Relaxed structures: P63/mmc Ti(10-10) on P21/c ZrO2(11-1)

7 cells of Ti(10-10) on 2 of ZrO2(11-1), with [2-42-3] along [1-10]; the film is strained by −1.7% and −4.8% in the plane and +4.0% along its normal. The learned potential PET-MAD placed the film on the substrate, for up to three pairs of terminations. DFT then relaxed up to 6 Å on each side of the interface, with the rest of the substrate held and the rest of the film rigid, and the same atoms of each slab alone.

The interface (O96Ti70Zr48), relaxed in r2SCAN+rVV10:
214
Lattice="3.2502 6.5664 0 -10.2969 6.5664 0 0 0 44.8" pbc="T T F"
O -2.369 2.139 6.897
O -5.892 8.705 6.897
O -8.888 7.837 7.344
O -2.114 7.837 7.344
O -0.626 4.508 7.432
O -4.15 11.074 7.432
Zr -0.615 2.23 7.788
O -4.291 6.681 7.825
O 2.483 6.681 7.825
Zr -4.138 8.797 7.788
O -3.651 4.295 8.045
O -7.174 10.862 8.045
Zr -9.036 5.889 8.063
Zr -2.263 5.889 8.063
Zr -5.613 5.181 8.342
Zr 1.161 5.181 8.342
Zr -7.284 8.803 8.327
Zr -0.511 8.803 8.327
O -7.062 6.64 8.858
O -0.288 6.64 8.858
O 1.008 3.197 9.042
O -2.515 9.763 9.042
O -1.796 2.363 9.394
O -5.319 8.929 9.394
O -9.284 6.176 10.032
O -2.51 6.176 10.032
O -5.308 5.456 10.424
O 1.466 5.456 10.424
O -7.527 8.6 10.618
O -0.754 8.6 10.618
Zr -7.307 6.392 10.963
Zr -0.533 6.392 10.963
O -0.721 4.342 11.112
O -4.244 10.908 11.112
Zr 1.247 3.399 11.2
Zr -2.276 9.965 11.2
Zr -2.044 2.778 11.386
Zr -5.568 9.344 11.386
O -0.077 1.851 11.515
O -3.601 8.418 11.515
Zr -3.809 6.395 11.657
Zr 2.964 6.395 11.657
O -3.552 4.189 11.979
O -7.075 10.755 11.979
O -5.8 7.318 12.162
O 0.974 7.318 12.162
O -8.62 6.53 12.54
O -1.847 6.53 12.54
O -5.746 3.821 13.224
O 1.028 3.821 13.224
O -1.794 3.032 13.602
O -5.317 9.599 13.602
O -4.038 6.17 13.792
O 2.736 6.171 13.792
Zr -3.783 3.955 14.123
Zr -7.307 10.522 14.123
O -7.508 8.486 14.279
O -0.734 8.486 14.279
Zr -5.545 7.583 14.386
Zr 1.229 7.583 14.386
Zr -8.822 6.917 14.544
Zr -2.048 6.917 14.544
O -6.859 6.014 14.652
O -0.085 6.014 14.652
Zr -0.286 3.979 14.808
Zr -3.81 10.545 14.808
O -0.032 1.763 15.139
O -3.555 8.33 15.139
O -2.276 4.902 15.329
O -5.799 11.468 15.329
O -5.097 4.113 15.707
O 1.676 4.113 15.707
O -5.746 7.971 16.391
O 1.028 7.971 16.391
O -8.567 7.182 16.769
O -1.794 7.182 16.769
O -0.514 3.754 16.959
O -4.038 10.32 16.959
Zr -0.26 1.539 17.29
Zr -3.783 8.105 17.29
O -3.984 6.069 17.445
O 2.789 6.069 17.445
Zr -2.022 5.167 17.553
Zr -5.545 11.733 17.553
Zr -5.298 4.5 17.711
Zr 1.475 4.5 17.711
O -3.336 3.598 17.819
O -6.859 10.164 17.819
Zr -7.06 8.128 17.974
Zr -0.286 8.128 17.974
O -6.805 5.913 18.306
O -0.032 5.913 18.306
O -9.05 9.051 18.496
O -2.276 9.051 18.496
O -1.574 1.696 18.873
O -5.097 8.263 18.873
O -2.223 5.554 19.558
O -5.746 12.12 19.558
O -5.045 4.771 19.938
O 1.726 4.78 19.945
O -7.3 7.9 20.125
O -0.518 7.899 20.124
Zr -7.04 5.688 20.456
Zr -0.263 5.691 20.476
O -0.465 3.65 20.599
O -3.976 10.212 20.616
Zr -8.822 9.324 20.743
Zr -2.019 9.322 20.703
Zr -1.766 2.066 20.873
Zr -5.31 8.65 20.861
O 0.191 1.159 20.998
O -3.341 7.758 20.987
Zr -3.527 5.732 21.128
Zr -7.054 12.265 21.14
O -3.254 3.504 21.416
O -6.834 10.057 21.442
O -5.55 6.631 21.654
O 1.232 6.629 21.698
O -8.314 5.78 22.072
O -1.532 5.902 22.092
O -2.145 9.671 22.744
O 1.262 3.125 22.755
O -5.122 8.891 23.038
O -1.509 2.361 23.066
O -3.808 5.478 23.22
O -7.299 12.007 23.3
Zr -3.453 3.308 23.537
Zr -7.079 9.761 23.563
Zr -5.259 6.892 23.845
Zr 1.629 6.952 23.927
O -7.318 7.728 23.952
Zr -8.653 6.048 24.113
Zr -1.809 6.328 24.123
O -0.369 7.867 24.168
Zr -3.555 9.81 24.273
Zr -0.105 3.281 24.487
O -6.523 5.351 24.457
O 0.262 5.423 24.537
O -3.326 7.729 24.482
O -2.037 4.34 24.67
O 0.307 1.117 24.777
O -5.501 10.629 24.797
O -8.325 9.859 25.2
O -4.506 3.433 25.432
Ti -8.129 7.91 25.997
Ti -0.071 8.293 26.262
Ti -3.122 4.665 26.403
Ti -3.799 7.516 26.441
Ti -6.321 5.675 26.518
Ti 0.495 5.756 26.496
Ti -0.647 1.105 26.711
Ti -5.094 10.212 26.764
Ti -8.207 10.288 27.063
Ti -2.258 9.802 27.212
Ti -6.348 12.327 27.639
Ti -0.773 3.621 27.738
Ti -1.682 6.677 27.765
Ti -6.233 7.961 27.872
Ti -4.132 5.968 28.802
Ti -3.288 3.152 28.903
Ti -8.829 8.148 28.903
Ti 0.847 7.094 28.994
Ti -7.665 5.278 29.1
Ti -4.097 8.802 29.095
Ti 1.138 4.331 29.414
Ti -6.577 9.96 29.821
Ti -1.423 5.173 30.093
Ti -5.566 4.174 30.247
Ti -1.769 7.872 30.205
Ti -7.148 12.662 30.226
Ti -0.785 2.447 30.267
Ti -6.186 7.216 30.325
Ti -2.882 1.883 31.747
Ti -3.425 4.697 31.747
Ti 0.91 5.635 31.747
Ti -8.302 6.573 31.747
Ti -3.967 7.512 31.747
Ti -8.844 9.388 31.747
Ti -4.509 10.326 31.747
Ti -0.445 0.954 32.813
Ti -0.987 3.768 32.813
Ti -5.864 5.644 32.813
Ti -1.529 6.582 32.813
Ti -6.406 8.458 32.813
Ti -2.072 9.396 32.813
Ti -6.949 11.272 32.813
Ti -3.156 3.29 34.334
Ti 1.179 4.228 34.334
Ti -8.033 5.166 34.334
Ti -3.698 6.104 34.334
Ti 0.637 7.042 34.334
Ti -8.575 7.98 34.334
Ti -4.24 8.918 34.334
Ti -0.724 2.356 35.456
Ti -5.601 4.232 35.456
Ti -1.266 5.17 35.456
Ti -6.143 7.046 35.456
Ti -1.809 7.984 35.456
Ti -6.686 9.86 35.456
Ti -7.228 12.674 35.456
Ti -2.885 1.871 36.928
Ti -3.427 4.686 36.928
Ti 0.908 5.624 36.928
Ti -8.304 6.562 36.928
Ti -3.969 7.5 36.928
Ti -8.847 9.376 36.928
Ti -4.512 10.314 36.928
Ti -0.455 0.941 37.975
Ti -0.998 3.756 37.975
Ti -5.875 5.632 37.975
Ti -1.54 6.57 37.975
Ti -6.417 8.446 37.975
Ti -2.082 9.384 37.975
Ti -6.96 11.26 37.975

The strained slab of P63/mmc Ti(10-10) alone (Ti70), relaxed in r2SCAN+rVV10:
70
Lattice="3.2502 6.5664 0 -10.2969 6.5664 0 0 0 25.6" pbc="T T F"
Ti -2.87 1.891 7.101
Ti -3.411 4.706 7.099
Ti 0.926 5.646 7.101
Ti -8.291 6.582 7.1
Ti -3.948 7.524 7.1
Ti -8.829 9.397 7.099
Ti -4.495 10.334 7.1
Ti -0.426 0.955 8.069
Ti -0.969 3.767 8.063
Ti -5.846 5.645 8.064
Ti -1.512 6.58 8.071
Ti -6.389 8.456 8.064
Ti -2.053 9.398 8.073
Ti -6.931 11.27 8.075
Ti -3.132 3.306 9.649
Ti 1.196 4.243 9.648
Ti -8.009 5.183 9.648
Ti -3.681 6.119 9.648
Ti 0.658 7.058 9.649
Ti -8.553 7.997 9.648
Ti -4.224 8.933 9.648
Ti -0.695 2.368 10.707
Ti -5.572 4.242 10.707
Ti -1.238 5.185 10.707
Ti -6.115 7.059 10.707
Ti -1.78 7.998 10.705
Ti -6.658 9.876 10.707
Ti -7.199 12.687 10.705
Ti -2.861 1.894 12.271
Ti -3.404 4.708 12.271
Ti 0.931 5.646 12.271
Ti -8.281 6.584 12.271
Ti -3.946 7.523 12.271
Ti -8.823 9.399 12.271
Ti -4.489 10.337 12.271
Ti -0.424 0.965 13.338
Ti -0.966 3.779 13.338
Ti -5.843 5.655 13.338
Ti -1.508 6.593 13.338
Ti -6.386 8.469 13.338
Ti -2.051 9.407 13.338
Ti -6.928 11.283 13.338
Ti -3.135 3.301 14.858
Ti 1.2 4.239 14.858
Ti -8.012 5.177 14.858
Ti -3.677 6.115 14.858
Ti 0.658 7.053 14.858
Ti -8.554 7.991 14.858
Ti -4.219 8.929 14.858
Ti -0.703 2.366 15.98
Ti -5.58 4.243 15.98
Ti -1.245 5.181 15.98
Ti -6.123 7.057 15.98
Ti -1.788 7.995 15.98
Ti -6.665 9.871 15.98
Ti -7.207 12.685 15.98
Ti -2.864 1.882 17.452
Ti -3.406 4.697 17.452
Ti 0.929 5.635 17.452
Ti -8.283 6.573 17.452
Ti -3.948 7.511 17.452
Ti -8.826 9.387 17.452
Ti -4.491 10.325 17.452
Ti -0.434 0.952 18.5
Ti -0.977 3.767 18.5
Ti -5.854 5.643 18.5
Ti -1.519 6.581 18.5
Ti -6.396 8.457 18.5
Ti -2.061 9.395 18.5
Ti -6.939 11.271 18.5
